Relaxed structures: amorphous SiO2/HfO2 with an oxide layer of 50% B and 50% Be

Each slab has the added oxide between SiO2 below and HfO2 above. Learned potentials melted, quenched and relaxed it. DFT then relaxed only its middle, for up to 12 steps.

A slab (B4Be4Hf24O106Si24), relaxed in r2SCAN:
162
Lattice="10.5 0 0 0 10.5 0 0 0 29" pbc="T T F"
O 4.485 0.013 5.252
O 4.401 7.62 5.314
O 4.502 2.638 5.798
O 2.312 8.982 5.892
Si 3.951 9.093 5.85
O 3.802 5.15 5.994
Si 5.057 1.201 6.249
O 6.688 1.162 6.413
O 2.048 3.235 6.626
Si 3.596 3.694 6.642
Si 4.222 6.594 6.595
O 0.42 6.954 7.029
Si 1.615 8.083 7.101
O 8.996 0.065 7.301
O 10.227 4.294 7.251
O 5.656 6.439 7.337
O 4.698 9.013 7.314
O 8.428 6.353 7.527
O 2.917 7.122 7.51
Si 7.608 0.792 7.73
Si 0.862 3.185 7.726
O 4.47 0.941 7.766
Si 9.959 5.845 7.767
O 0.477 1.61 7.909
O 0.916 9.347 7.902
Si 10.395 0.1 8.163
O 4.059 3.789 8.19
Si 6.963 6.134 8.229
O 6.933 4.547 8.52
Si 5.059 10.08 8.462
O 8.03 2.126 8.601
O 6.671 10.283 8.629
O 1.39 3.783 9.153
O 10.366 6.128 9.326
Si 7.655 3.443 9.45
Si 3.057 3.611 9.488
O 9.91 0.077 9.718
O 6.863 6.818 9.682
O 4.319 10.121 9.913
O 9.087 4.051 9.987
O 3.463 2.213 10.2
O 3.254 4.862 10.508
Si 9.952 5.259 10.613
O 6.841 3.097 10.789
Si 3.955 0.846 10.95
O 8.189 8.854 10.869
Si 9.191 10.072 11.067
O 0.738 4.78 11.486
Hf 7.316 7.268 11.551
Si 2.266 5.242 11.713
O 9.161 6.155 11.719
O 2.681 0.45 11.895
O 8.308 0.667 11.926
Be 7.39 3.881 11.933
O 5.207 1.044 11.972
O 10.423 9.594 12.016
O 2.269 6.814 12.104
Be 6.756 0.9 12.234
O 5.629 7.897 12.377
O 0.696 2.163 12.539
O 6.806 5.248 12.482
O 8.775 3.7 12.633
O 2.782 4.411 13.016
Si 1.853 1.133 13.098
Si 9.966 2.87 13.327
Si 2.212 7.403 13.615
Si 0.03 9.448 13.616
Be 8.362 0.518 13.739
O 8.096 7.34 13.686
O 6.845 0.858 13.81
O 5.469 3.473 13.815
Si 6.075 4.923 13.929
Hf 9.013 5.622 13.877
Si 5.1 7.763 13.887
O 0.746 8.011 13.947
O 3.526 8.244 13.93
O 1.131 0.052 14.06
O 2.879 1.942 14.073
Hf 5.056 1.546 14.31
O 9.289 1.719 14.268
B 2.744 4.841 14.284
O 5.03 6.119 14.302
O 9.08 9.672 14.295
O 10.417 3.956 14.466
O 2.286 6.1 14.626
O 7.4 4.934 14.915
O 6.025 8.466 14.961
O 4.349 10.428 15.187
Be 2.413 2.729 15.341
O 3.106 4.128 15.391
Hf 7.859 8.19 15.641
O 9.382 6.39 15.813
O 5.095 2.146 16.244
Hf 9.79 2.303 16.177
O 1.419 2.281 16.414
B 4.039 10.226 16.456
O 7.716 2.875 16.675
Hf 3.166 5.815 16.817
O 2.122 7.617 16.818
O 7.5 9.973 16.865
O 2.71 10.358 16.92
O 7.119 6.904 17.035
O 9.47 8.792 16.968
O 9.635 0.669 17.062
Hf 8.038 5.052 17.082
O 1.295 5.271 17.136
Si 6.158 2.841 17.229
O 5.839 4.463 17.279
O 9.812 3.921 17.362
Hf 0.254 7.338 17.418
O 4.416 7.248 17.507
O 4.857 9.837 17.504
B 8.865 10.043 17.47
B 0.387 4.619 18.016
Hf 2.288 1.432 18.113
Hf 3.067 8.647 18.424
O 10.18 5.782 18.629
O 6.132 1.967 18.653
O 3.623 5.163 18.668
Hf 5.834 6.319 18.669
Hf 6.505 10.179 18.667
O 0.912 8.478 18.939
O 8.588 10.141 18.926
O 1.01 3.686 18.964
O 7.553 5.21 18.952
O 0.858 0.973 19.318
O 3.509 2.495 19.363
O 6.277 8.345 19.422
O 3.207 10.453 19.474
O 8.843 7.645 19.862
O 3.313 7.726 20.123
Hf 2.658 4.327 20.197
Hf 10.429 2.466 20.413
Hf 9.863 9.339 20.504
Hf 5.202 2.366 20.61
Hf 9.914 6.059 20.652
O 5.825 6.17 20.679
O 6.035 0.364 20.755
O 1.49 5.735 20.9
Hf 2.393 0.644 21.135
O 9.583 4.068 21.181
Hf 7.256 7.687 21.216
O 9.542 0.9 21.278
O 1.641 2.572 21.307
O 4.275 4.196 21.409
O 1.108 9.699 21.439
O 7.063 2.775 21.473
O 0.021 7.61 21.686
Hf 2.113 7.768 21.69
O 8.198 9.366 21.834
O 8.319 6.109 21.922
O 4.109 1.386 21.959
Hf 7.831 1.024 22.393
Hf 4.917 5.909 22.432
O 3.229 9.5 22.39
Hf 5.149 9.951 22.372
O 5.715 7.979 22.543
Hf 7.955 4.151 22.607
O 3.163 6.64 22.934
O 6.301 4.91 23.406
O 8.554 2.496 23.512
O 6.389 0.332 23.563

A slab (B4Be4Hf24O106Si24), relaxed in r2SCAN:
162
Lattice="10.5 0 0 0 10.5 0 0 0 28" pbc="T T F"
O 0.985 2.749 5.115
O 1.237 5.369 5.242
O 4.037 5.784 5.313
O 2.121 0.061 5.489
O 10.129 0.573 5.49
O 2.299 7.861 5.467
O 9.185 4.072 5.698
Si 1.067 1.28 5.824
Si 0.334 4.105 5.812
O 6.572 4.59 5.801
Si 2.515 6.272 5.79
O 8.583 8.67 5.794
O 7.373 2.01 5.877
O 6.233 7.219 5.861
Si 5.492 5.781 6.127
Si 7.741 3.559 6.329
O 6.373 9.893 6.334
Si 1.964 9.177 6.364
Si 9.562 9.841 6.402
Si 7.108 8.425 6.493
Si 7.122 0.737 6.892
O 0.416 9.106 6.914
O 8.574 0.166 7.419
O 1.441 1.63 7.393
O 0.587 4.054 7.413
O 2.531 6.176 7.407
O 5.068 5.57 7.687
O 2.905 9.26 7.69
O 7.752 3.458 7.984
O 3.155 3.699 7.958
O 6.284 1.317 8.149
Si 1.657 3.068 8.13
O 7.347 8.009 8.053
Si 3.575 5.255 8.242
Si 6.819 2.584 9.002
Si 2.996 9.347 9.27
O 9.398 9.06 9.361
Si 7.93 8.419 9.515
O 1.38 2.848 9.717
O 1.494 9.649 9.749
O 5.616 3.378 9.817
O 3.449 5.521 9.825
O 3.792 8.059 9.844
O 3.832 0.103 9.886
O 8.08 7.022 10.336
O 0.625 7.343 10.266
Si 0.196 8.903 10.307
O 7.379 1.955 10.428
O 0.259 5.043 10.391
O 7.028 9.391 10.491
Si 4.076 6.717 10.715
O 5.651 6.343 10.924
Si 0.86 3.67 11.018
B 0.254 6.261 10.98
Si 6.056 2.576 11.212
Si 4.066 0.229 11.472
Si 7.106 6.619 11.571
O 4.861 1.593 11.725
O 10.135 2.832 11.73
O 10.385 9.529 11.754
O 1.98 4.034 12.137
Si 6.634 9.351 12.091
O 4.967 9.476 12.088
O 3.36 6.887 12.158
O 10.453 6.427 12.309
O 7.951 5.532 12.421
O 2.748 10.398 12.381
O 6.54 3.334 12.508
O 6.928 7.852 12.608
O 7.223 10.384 13.14
Hf 0.783 10.486 13.201
O 4.883 4.788 13.273
Si 9.332 5.752 13.265
Si 9.95 2.792 13.363
B 6.026 4.099 13.547
Hf 3.012 4.99 13.578
Hf 3.376 8.541 13.589
O 0.691 1.86 13.812
O 9.903 4.347 13.848
O 8.63 2.12 14.042
O 9.177 6.777 14.486
O 1.722 9.334 14.548
O 9.816 10.018 14.523
O 2.922 6.779 14.578
O 6.662 4.071 14.724
Be 7.503 2.83 14.844
O 4.57 9.006 14.91
Hf 7.963 0.14 15.022
O 2.998 3.949 15.261
O 7.036 1.783 15.903
O 0.776 6.09 16.026
Si 9.743 6.583 15.993
O 6.986 9.129 16.057
Be 5.224 8.584 16.217
Hf 0.393 9.753 16.315
Hf 2.564 6.773 16.558
O 9.762 8.048 16.742
O 9.099 0.292 16.788
O 8.732 5.678 16.81
O 4.724 7.168 16.851
O 1.168 0.849 17.137
Hf 3.337 3.399 17.134
O 1.939 8.557 17.199
B 6.74 9.309 17.429
O 4.55 1.742 17.463
O 5.395 9.607 17.587
Hf 6.483 2.587 17.68
O 3.021 5.29 17.783
O 5.22 4.19 17.852
Be 4.452 0.288 18.048
B 0.964 1.748 18.163
O 1.787 2.823 18.208
O 8.025 3.597 18.335
Be 9.899 7.99 18.321
O 7.65 9.114 18.399
Hf 4.865 6.109 18.536
Hf 8.466 5.429 18.742
Hf 8.794 0.227 18.775
O 10.492 9.351 18.762
O 3.266 0.026 18.95
O 7.032 1.278 19.073
O 10.427 1.54 19.094
O 6.796 6.438 19.121
O 10.053 6.728 19.146
Hf 2.084 9.072 19.188
O 3.334 7.375 19.26
O 1.595 0.121 20.871
O 5.104 0.125 20.869
O 8.606 0.124 20.865
O 1.593 5.373 20.873
O 5.103 5.378 20.869
O 8.6 5.378 20.876
O 1.598 2.646 21.071
O 5.101 2.649 21.061
O 8.599 2.652 21.063
O 1.608 7.899 21.068
O 5.108 7.901 21.06
O 8.611 7.899 21.068
Hf 3.351 1.534 21.357
Hf 6.852 1.534 21.35
Hf 10.347 1.531 21.354
Hf 3.357 6.785 21.355
Hf 6.857 6.785 21.356
Hf 10.357 6.782 21.362
Hf 1.599 4.117 22.457
Hf 5.102 4.119 22.451
Hf 8.6 4.118 22.456
Hf 1.608 9.367 22.457
Hf 5.11 9.367 22.452
Hf 8.61 9.37 22.452
O 3.354 0.158 22.825
O 6.861 0.158 22.82
O 10.352 0.156 22.826
O 3.35 5.409 22.823
O 6.848 5.41 22.828
O 10.351 5.406 22.833
O 3.353 2.969 22.882
O 6.849 2.968 22.879
O 10.345 2.965 22.883
O 3.363 8.217 22.883
O 6.857 8.218 22.881
O 10.362 8.214 22.889

A slab (B4Be4Hf24O106Si24), relaxed in r2SCAN:
162
Lattice="10.5 0 0 0 10.5 0 0 0 28" pbc="T T F"
O 5.09 1.649 5.201
O 2.459 2.173 5.216
O 3.092 10.142 5.183
O 7.808 2.2 5.466
O 2.63 7.328 5.49
Si 3.602 1.123 5.686
O 6.095 4.151 5.727
O 10.441 2.784 5.781
O 9.418 0.23 5.944
Si 6.279 2.517 5.918
O 2.141 4.635 5.874
O 0.182 6.115 5.936
Si 3.26 8.761 6.034
Si 1.507 3.139 6.113
Si 9.194 1.832 6.242
Si 1.749 6.162 6.266
O 4.846 8.746 6.257
O 8.343 5.433 6.373
O 9.32 8.074 6.5
Si 6.777 5.261 6.718
O 6.265 6.781 6.673
O 7.219 9.412 6.796
Si 9.443 6.507 6.872
Si 8.832 9.543 6.897
Si 6.088 8.315 7.163
O 3.617 1.126 7.317
O 6.202 2.205 7.516
O 2.619 8.9 7.511
O 1.699 2.822 7.708
O 8.988 1.961 7.867
O 1.749 6.509 7.874
O 6.53 4.688 8.217
Si 3.077 2.262 8.344
O 4.138 3.494 8.444
O 9.324 9.931 8.395
O 9.465 6.393 8.504
Si 5.746 3.326 8.595
Si 2.61 7.685 8.586
O 5.972 8.357 8.796
O 3.969 6.852 8.899
Si 9.027 0.861 9.065
O 1.976 8.377 9.841
O 2.878 1.736 9.859
Si 5.132 7.463 9.87
O 7.708 0.754 9.988
O 6.088 2.79 10.03
O 10.455 4.399 10.002
Si 9.747 5.836 10.033
O 10.218 1.429 10.11
Be 9.782 3.156 10.432
O 5.883 6.211 10.493
O 8.339 5.67 10.836
Si 7.228 2.033 10.897
O 0.134 6.93 10.911
O 4.617 8.329 11.135
O 8.493 2.955 11.153
Si 1.068 8.221 11.151
O 0.245 9.609 11.187
Si 2.998 1.549 11.462
Si 0.134 0.655 11.551
Si 6.911 5.623 11.567
O 3.588 0.089 11.734
O 1.443 1.488 12.024
O 6.353 1.678 12.216
O 3.92 2.665 12.234
O 6.222 4.284 12.168
Si 3.677 9.063 12.23
O 2.211 8.324 12.326
O 9.424 0.675 12.616
Si 5.467 2.954 12.738
O 7.054 6.653 12.815
O 2.21 5.878 13.647
O 10.158 7.892 13.663
O 4.348 9.074 13.712
B 7.227 6.615 14.142
Si 9.068 0.851 14.188
O 4.507 5.355 14.152
Be 8.943 8.541 14.162
O 7.683 1.594 14.45
O 5.577 3.091 14.377
B 3.297 5.734 14.403
Hf 0.686 6.654 14.665
O 7.696 7.787 14.715
O 10.24 1.743 14.801
O 10.05 5.05 14.836
B 4.377 9.883 14.843
O 8.815 9.893 14.907
Be 5.613 4.652 14.95
O 7.02 5.537 14.952
O 3.45 0.375 15.074
O 2.042 8.316 15.557
Hf 10.225 3.407 15.819
O 1.881 3.564 15.782
O 3.069 6.158 15.848
O 5.352 9.616 15.775
Hf 6.742 2.288 15.979
B 2.906 7.488 16.203
Hf 7.278 9.068 16.344
Hf 2.854 1.852 16.36
O 8.239 3.531 16.548
O 5.752 4.295 16.589
O 1.214 0.855 16.8
O 0.656 6.571 16.779
O 4.886 1.966 16.857
O 6.338 7.224 16.942
O 7.11 0.523 17.054
Hf 7.399 5.45 17.111
O 3.475 8.003 17.331
Hf 1.942 9.634 17.263
O 8.769 8.276 17.433
Hf 1.991 4.89 17.454
O 0.243 3.688 17.756
O 3.432 0.195 17.961
O 2.985 3.146 18.066
Hf 5.382 0.459 18.286
Hf 4.848 3.784 18.403
O 3.709 5.569 18.39
O 8.944 5.553 18.421
Hf 5.016 7.213 18.44
Hf 10.144 7.286 18.384
O 0.948 8.893 18.776
O 5.962 9.073 18.805
Be 10.102 4.505 18.917
O 6.225 5.51 18.856
O 6.102 2.24 18.984
O 0.91 5.624 19.036
O 10.22 0.401 20.54
O 10.216 3.896 20.541
O 10.218 7.398 20.542
O 4.97 0.396 20.552
O 4.965 3.89 20.554
O 4.967 7.386 20.553
O 2.249 0.395 20.736
O 7.498 0.393 20.745
O 2.245 3.899 20.738
O 2.247 7.398 20.738
O 7.495 7.393 20.749
O 7.492 3.89 20.754
Hf 1.132 2.147 21.019
Hf 6.381 2.141 21.04
Hf 1.131 5.647 21.022
Hf 6.381 5.642 21.04
Hf 1.132 9.147 21.022
Hf 6.384 9.143 21.036
Hf 3.715 0.394 22.133
Hf 8.973 0.394 22.131
Hf 3.714 3.895 22.134
Hf 8.973 3.892 22.132
Hf 3.714 7.394 22.134
Hf 8.971 7.394 22.132
O 2.569 2.146 22.549
O 5.011 2.141 22.513
O 10.268 2.147 22.498
O 5.012 5.639 22.513
O 10.267 5.645 22.498
O 5.01 9.143 22.503
O 10.266 9.149 22.497
O 7.826 2.14 22.566
O 2.568 5.648 22.553
O 7.827 5.645 22.562
O 2.568 9.146 22.556
O 7.825 9.145 22.562

A slab (B4Be4Hf24O106Si24), relaxed in r2SCAN:
162
Lattice="10.5 0 0 0 10.5 0 0 0 28" pbc="T T F"
O 4.387 8.602 5.118
O 2.157 7.042 5.258
O 7.006 9.18 5.283
O 1.742 9.541 5.336
O 4.971 0.527 5.528
O 9.665 8.575 5.545
Si 2.89 8.423 5.693
Si 5.517 9.542 5.834
O 10.315 5.756 5.937
O 5.868 2.868 5.972
O 2.182 4.626 5.997
O 7.888 6.806 6.041
O 10.125 0.453 6.065
O 8.047 4.34 6.142
Si 8.16 8.385 6.116
Si 1.388 6 6.235
Si 0.329 9.527 6.155
O 3.144 2.26 6.281
Si 4.702 1.822 6.439
O 0.4 2.81 6.456
Si 8.85 5.644 6.606
Si 1.938 3.24 6.76
Si 7.188 3.207 6.864
Si 9.874 1.693 7.037
O 8.286 2.009 7.02
O 3.113 8.473 7.31
O 5.635 9.435 7.448
O 8.072 8.752 7.711
O 0.643 9.047 7.693
O 1.496 6.551 7.766
O 4.987 1.571 8.032
O 8.966 5.626 8.23
Si 1.843 8.073 8.234
O 1.97 3.516 8.345
O 6.578 3.609 8.334
O 10.328 1.296 8.522
Si 6.776 9.222 8.575
Si 5.547 2.647 9.138
O 7.295 0.01 9.393
O 6.091 8.211 9.645
O 4.217 3.33 9.705
Si 2.627 3.199 9.767
O 2.099 8.218 9.799
Si 9.102 5.701 9.851
Si 0.351 1.352 10.031
O 0.217 5.808 10.107
O 1.909 1.778 10.176
O 6.249 2.062 10.471
O 8.548 4.433 10.615
O 8.48 7.014 10.617
Si 6.763 0.584 10.814
O 2.274 4.316 10.836
O 10.453 0.028 10.911
O 9.85 2.291 11.017
Si 5.583 8.527 11.156
Si 1.127 5.315 11.318
Si 2.52 7.957 11.329
O 5.539 10.153 11.326
O 4.133 7.889 11.438
Be 9.252 3.706 11.74
O 7.957 0.562 11.905
O 1.906 6.587 11.943
Si 9.537 0.899 11.969
Si 8.116 7.262 12.19
O 6.656 7.985 12.221
O 1.954 9.134 12.268
O 0.244 4.466 12.405
O 7.864 5.887 13.027
O 9.252 8.086 12.956
O 8.317 3.333 13.129
O 10.07 1.279 13.4
Be 1.009 3.87 13.643
Si 7.297 4.541 13.649
B 2.043 9.121 13.625
O 5.663 4.495 13.731
O 2.483 3.72 13.971
Be 9.348 2.42 14.18
Be 10.109 7.911 14.16
O 3.048 9.806 14.217
O 1.157 8.358 14.389
O 10.473 3.608 14.799
Hf 3.944 4.499 14.869
O 6.153 10.465 14.888
O 3.089 6.192 15.227
O 7.66 4.528 15.298
O 8.583 1.642 15.41
Si 7.056 1.093 15.517
O 9.819 7.195 15.507
O 6.223 2.565 15.568
Hf 4.302 9.78 15.674
B 7.038 3.641 16.055
B 0.209 4.013 16.066
Hf 1.552 7.153 16.112
O 0.659 5.192 16.629
O 5.19 8.132 16.682
O 4.175 0.839 16.777
O 2.844 8.664 16.753
O 4.11 3.838 16.895
B 6.462 7.791 16.963
O 10.424 3.148 17.099
O 7.463 8.75 17.06
O 7.144 0.895 17.177
O 6.925 6.514 17.204
Hf 8.974 7.302 17.326
O 0.211 0.394 17.404
O 7.081 3.64 17.422
Hf 9.202 1.607 17.603
Hf 5.374 2.116 17.701
O 0.35 7.894 17.674
O 2.617 6.311 18.062
Hf 3.73 7.957 18.47
O 8.915 5.685 18.575
Hf 0.052 4.431 18.742
Hf 3.59 4.684 18.703
Hf 0.188 9.547 18.83
Hf 6.823 5.152 18.851
O 5.071 6.106 18.939
Hf 7.027 10.002 18.883
O 8.855 0.417 19.121
O 5.682 0.916 19.173
O 9.173 3.098 19.221
O 5.368 3.575 19.237
O 1.899 3.67 19.215
O 8.909 8.442 19.201
O 5.526 8.641 19.265
O 2.057 8.764 19.334
O 0.191 4.594 20.916
O 3.692 4.595 20.918
O 7.194 4.591 20.917
O 0.2 9.845 20.912
O 3.699 9.84 20.913
O 7.193 9.843 20.915
O 0.192 2.068 21.11
O 3.695 2.066 21.103
O 7.19 2.066 21.108
O 0.189 7.317 21.111
O 3.693 7.315 21.114
O 7.197 7.313 21.105
Hf 1.943 3.184 21.396
Hf 5.442 3.185 21.398
Hf 8.941 3.183 21.398
Hf 1.942 8.431 21.396
Hf 5.446 8.431 21.397
Hf 8.942 8.433 21.396
Hf 0.194 0.596 22.497
Hf 3.695 0.596 22.495
Hf 7.191 0.598 22.499
Hf 0.188 5.846 22.502
Hf 3.69 5.845 22.503
Hf 7.193 5.847 22.5
O 1.947 1.742 22.92
O 5.44 1.746 22.926
O 8.94 1.746 22.925
O 1.94 4.55 22.872
O 5.439 4.553 22.873
O 8.94 4.553 22.872
O 1.936 6.992 22.926
O 5.445 6.995 22.924
O 8.938 6.998 22.931
O 1.947 9.8 22.867
O 5.446 9.803 22.869
O 8.947 9.806 22.864

A slab (B4Be4Hf24O106Si24), relaxed in r2SCAN:
162
Lattice="10.5 0 0 0 10.5 0 0 0 28" pbc="T T F"
O 1.002 2.716 5.189
O 2.278 7.878 5.21
O 2.104 0.169 5.251
O 9.487 4.816 5.306
O 1.642 5.239 5.317
O 3.65 2.209 5.454
O 10.461 9.365 5.513
Si 0.465 4.179 5.731
Si 2.14 1.703 5.803
Si 1.547 9.244 5.792
O 4.192 6.049 5.896
Si 2.596 6.413 5.915
O 9.032 7.354 5.896
O 7.857 9.764 5.859
O 6.905 5.936 5.954
O 5.622 3.816 6.053
O 6.033 1.217 6.225
Si 8.516 5.862 6.167
Si 9.152 8.893 6.325
Si 4.952 2.414 6.401
Si 5.515 5.344 6.568
Si 6.982 0.121 6.928
O 0.287 3.91 7.321
O 2.01 1.713 7.439
O 1.738 9.137 7.396
O 2.138 6.531 7.47
O 8.753 5.523 7.731
O 6.092 9.52 7.757
O 8.085 0.843 7.911
O 4.447 2.524 7.952
O 9.304 9.105 7.96
O 5.449 5.414 8.204
O 3.814 0.083 8.319
Si 2.284 7.912 8.293
Si 9.769 4.477 8.421
Si 3.244 1.565 8.482
O 3.886 8.082 8.541
Si 4.805 9.402 8.728
Si 8.789 10.326 8.971
O 8.902 3.306 9.098
O 0.195 5.294 9.451
O 1.519 7.921 9.693
Si 5.57 5.236 9.784
O 9.859 0.47 10.013
O 3.225 1.761 10.113
O 6.541 3.976 10.174
O 5.25 9.39 10.218
O 4.1 4.897 10.43
O 7.655 10.316 10.417
Si 8.084 3.6 10.474
O 6.16 6.551 10.552
Si 10.346 5.406 11.017
Be 6.071 10.305 10.968
O 8.816 4.888 11.122
Si 8.813 0.739 11.302
O 8.188 2.231 11.313
Si 1.42 7.85 11.304
Si 3.803 1.548 11.644
O 0.111 6.888 11.587
O 0.865 4.361 11.728
O 1.13 9.341 11.871
O 5.114 0.575 12.028
Si 4.032 4.569 12.017
O 2.734 7.249 12.006
O 4.303 2.996 12.193
Si 6.179 6.744 12.174
O 2.521 1.068 12.509
O 5.038 5.644 12.722
O 5.58 8.172 12.692
O 9.106 0.259 12.757
B 1.461 4.404 12.942
O 7.524 6.447 12.917
O 2.77 4.853 13.028
Si 1.811 10.199 13.079
O 8.605 4.07 13.611
O 3.099 9.334 13.587
Be 7.775 5.322 13.872
Hf 3.308 7.109 13.931
Hf 5.141 9.611 13.909
Be 9.759 0.119 14.142
O 0.862 4.016 14.064
O 0.765 10.491 14.245
Si 9.827 4.026 14.604
O 1.528 6.963 14.623
O 6.77 10.394 14.657
O 4.7 5.912 15.312
O 4.463 8.354 15.286
O 7.158 5.428 15.364
O 9.716 5.489 15.409
O 9.002 0.046 15.592
B 7.61 0.309 15.648
O 9.808 2.833 15.67
B 5.877 5.452 15.827
Be 8.498 5.687 16.414
Hf 0.611 6.755 16.362
O 7.087 0.969 16.721
O 2.535 7.076 17.035
O 6.387 8.188 17.109
O 1.159 1.554 17.231
O 1.064 4.912 17.206
O 5.745 5.276 17.212
Hf 4.647 7.208 17.163
O 0.612 8.686 17.167
O 8.919 6.997 17.26
Hf 10.31 0.013 17.429
Hf 10.329 3.287 17.511
O 8.583 4.477 17.639
O 4.173 0.756 18.298
O 9.272 1.754 18.306
O 4.048 8.939 18.275
O 3.452 3.394 18.442
Hf 7.726 8.094 18.445
O 8.683 9.876 18.502
B 4.761 10.085 18.534
Hf 7.418 1.154 18.634
Hf 2.491 1.727 18.748
Hf 6.998 4.73 18.716
Hf 2.09 8.291 18.709
Hf 2.452 5.058 18.764
O 3.845 6.448 18.956
O 6.044 10.042 19.129
O 1.209 10.171 19.14
O 6.439 2.909 19.175
O 1.005 3.213 19.274
O 6.615 6.603 19.286
O 1.044 6.661 19.257
O 2.278 1.343 20.868
O 7.525 1.339 20.856
O 2.281 4.841 20.874
O 7.528 4.846 20.858
O 2.278 8.336 20.867
O 7.527 8.338 20.862
O 4.998 1.332 21.056
O 10.254 1.342 21.057
O 5.004 4.835 21.065
O 10.255 4.838 21.062
O 5.002 8.332 21.062
O 10.253 8.34 21.056
Hf 6.115 3.084 21.34
Hf 6.121 6.585 21.35
Hf 0.87 10.089 21.347
Hf 6.116 10.085 21.345
Hf 0.872 3.09 21.356
Hf 0.873 6.589 21.353
Hf 8.781 1.339 22.441
Hf 8.782 4.838 22.444
Hf 8.785 8.339 22.444
Hf 3.534 1.331 22.453
Hf 3.537 4.832 22.458
Hf 3.534 8.331 22.453
O 2.242 3.084 22.831
O 7.49 3.091 22.807
O 2.242 6.591 22.83
O 7.492 6.59 22.823
O 2.243 10.088 22.819
O 7.49 10.095 22.814
O 4.686 3.078 22.875
O 9.93 3.087 22.877
O 4.686 6.581 22.88
O 9.931 6.591 22.871
O 4.685 10.081 22.878
O 9.931 10.089 22.87

A slab (B4Be4Hf24O106Si24), relaxed in r2SCAN:
162
Lattice="10.5 0 0 0 10.5 0 0 0 28" pbc="T T F"
O 3.56 4.599 5.183
O 1.228 3.155 5.385
O 6.222 5.467 5.437
O 5.62 2.829 5.509
O 1.014 5.761 5.535
O 0.452 0.403 5.78
Si 5.069 4.354 5.829
Si 2.032 4.522 5.834
O 6.392 0.08 5.894
O 8.871 6.285 5.85
O 6.923 8.059 5.958
O 0.21 8.219 6.04
Si 7.275 6.494 6.192
Si 0.953 1.858 6.346
Si 10.4 6.647 6.337
Si 6.131 1.59 6.461
Si 10.399 9.663 6.713
Si 7.186 9.444 6.773
O 8.786 9.761 6.883
O 2.431 1.623 6.956
O 7.603 1.926 7.02
O 10.278 2.245 7.401
O 4.848 4.446 7.436
O 2.263 4.556 7.446
O 5.017 1.381 7.614
O 8.531 4.134 7.776
O 7.056 6.276 7.783
Si 8.781 2.547 7.908
O 0.083 6.417 7.947
Si 3.51 1.493 8.148
O 0.661 9.747 8.158
O 6.623 9.384 8.308
Si 3.548 4.322 8.405
Si 7.683 5.137 8.714
O 3.064 0.186 8.957
O 3.448 2.837 9.053
Si 1.677 9.994 9.41
O 8.69 2.215 9.466
Si 10.274 6.159 9.486
O 6.536 4.429 9.592
O 3.566 5.374 9.617
O 8.739 5.762 9.745
Si 6.615 9.442 9.954
O 0.707 4.967 10.056
O 2.281 8.701 10.215
O 10.425 7.56 10.261
O 0.847 0.416 10.426
O 7.436 0.245 10.459
O 7.227 8.071 10.64
O 5.121 9.668 10.567
Si 8.075 1.673 10.857
Si 6.458 4.258 11.207
Si 3.694 5.375 11.231
O 7.068 2.787 11.508
Si 0.96 4.299 11.512
O 1.237 2.733 11.554
O 3.761 6.95 11.612
O 4.912 4.415 11.667
Si 2.676 8.148 11.673
Si 10.27 8.003 11.803
Si 0.08 0.497 11.856
O 3.898 1.229 11.877
O 9.299 1.489 11.887
O 7.15 5.557 11.868
Si 7.469 7.132 11.974
O 9.883 9.533 11.99
Si 4.711 10.354 12.001
O 2.425 4.818 12.06
O 1.277 7.755 12.439
O 10.304 4.832 12.486
O 9.024 7.218 12.467
O 3.463 9.271 12.607
Hf 2.467 2.066 13.027
O 5.941 10.328 13.003
O 1.09 0.641 13.112
O 6.469 7.719 13.136
Be 6.801 9.261 13.634
B 10.242 4.96 13.862
Be 3.286 9.39 14.252
O 3.54 0.633 14.543
O 3.816 2.966 14.501
O 1.31 3.179 14.466
O 0.664 5.837 14.478
O 3.841 5.765 14.466
O 8.059 9.152 14.478
O 9.452 4.187 14.625
Hf 5.436 6.786 14.722
O 6.698 5.286 14.98
B 8.867 10.065 15.014
O 8.335 0.856 15.097
B 4.145 1.788 15.075
Be 10.398 3.105 15.075
O 4.55 8.756 15.072
O 1.993 9.067 15.146
Hf 2.422 4.703 15.318
O 10.143 9.739 15.478
Hf 0.46 7.613 15.639
Be 1.159 10.243 15.784
B 8.574 1.877 15.922
O 4.874 1.569 16.229
O 9.892 2.225 16.285
O 9.179 6.813 16.327
O 2.027 6.441 16.444
O 7.636 2.568 16.639
Hf 4.076 10.058 16.563
O 5.838 6.857 16.704
O 2.086 0.569 16.787
Hf 7.152 5.206 16.857
O 2.401 3.673 17.062
O 0.473 8.187 17.604
O 5.784 9.742 17.577
O 5.862 4.035 17.794
O 3.504 8.734 17.925
Hf 5.864 2.135 18.025
O 8.906 4.646 17.963
Hf 2.228 2.068 18.119
Hf 9.159 2.695 18.308
Hf 9.43 6.83 18.258
Hf 2.248 7.192 18.287
Hf 5.509 7.913 18.356
O 4.045 1.372 18.725
O 7.404 6.732 18.69
O 7.605 1.474 18.835
O 0.381 1.705 18.776
O 4.062 6.467 18.845
O 0.628 6.045 18.914
O 5.761 2.505 20.447
O 2.274 7.751 20.443
O 5.768 7.754 20.443
O 9.26 7.755 20.45
O 2.258 2.501 20.45
O 9.252 2.508 20.451
O 2.267 5.223 20.643
O 5.767 5.226 20.645
O 2.263 10.476 20.639
O 5.767 10.479 20.638
O 9.265 10.478 20.642
O 9.267 5.229 20.653
Hf 0.514 1.091 20.933
Hf 4.015 1.093 20.928
Hf 7.515 1.097 20.93
Hf 0.519 6.339 20.933
Hf 4.018 6.342 20.93
Hf 7.515 6.345 20.935
Hf 2.264 3.755 22.035
Hf 5.763 3.755 22.035
Hf 9.262 3.756 22.04
Hf 2.269 9.004 22.028
Hf 5.768 9.007 22.028
Hf 9.266 9.008 22.033
O 0.508 2.459 22.406
O 4.014 2.462 22.402
O 7.508 2.463 22.408
O 0.524 7.71 22.4
O 4.022 7.712 22.401
O 7.512 7.714 22.407
O 0.518 4.901 22.465
O 4.013 4.905 22.461
O 7.513 4.906 22.465
O 0.516 10.151 22.459
O 4.016 10.155 22.453
O 7.518 10.157 22.456
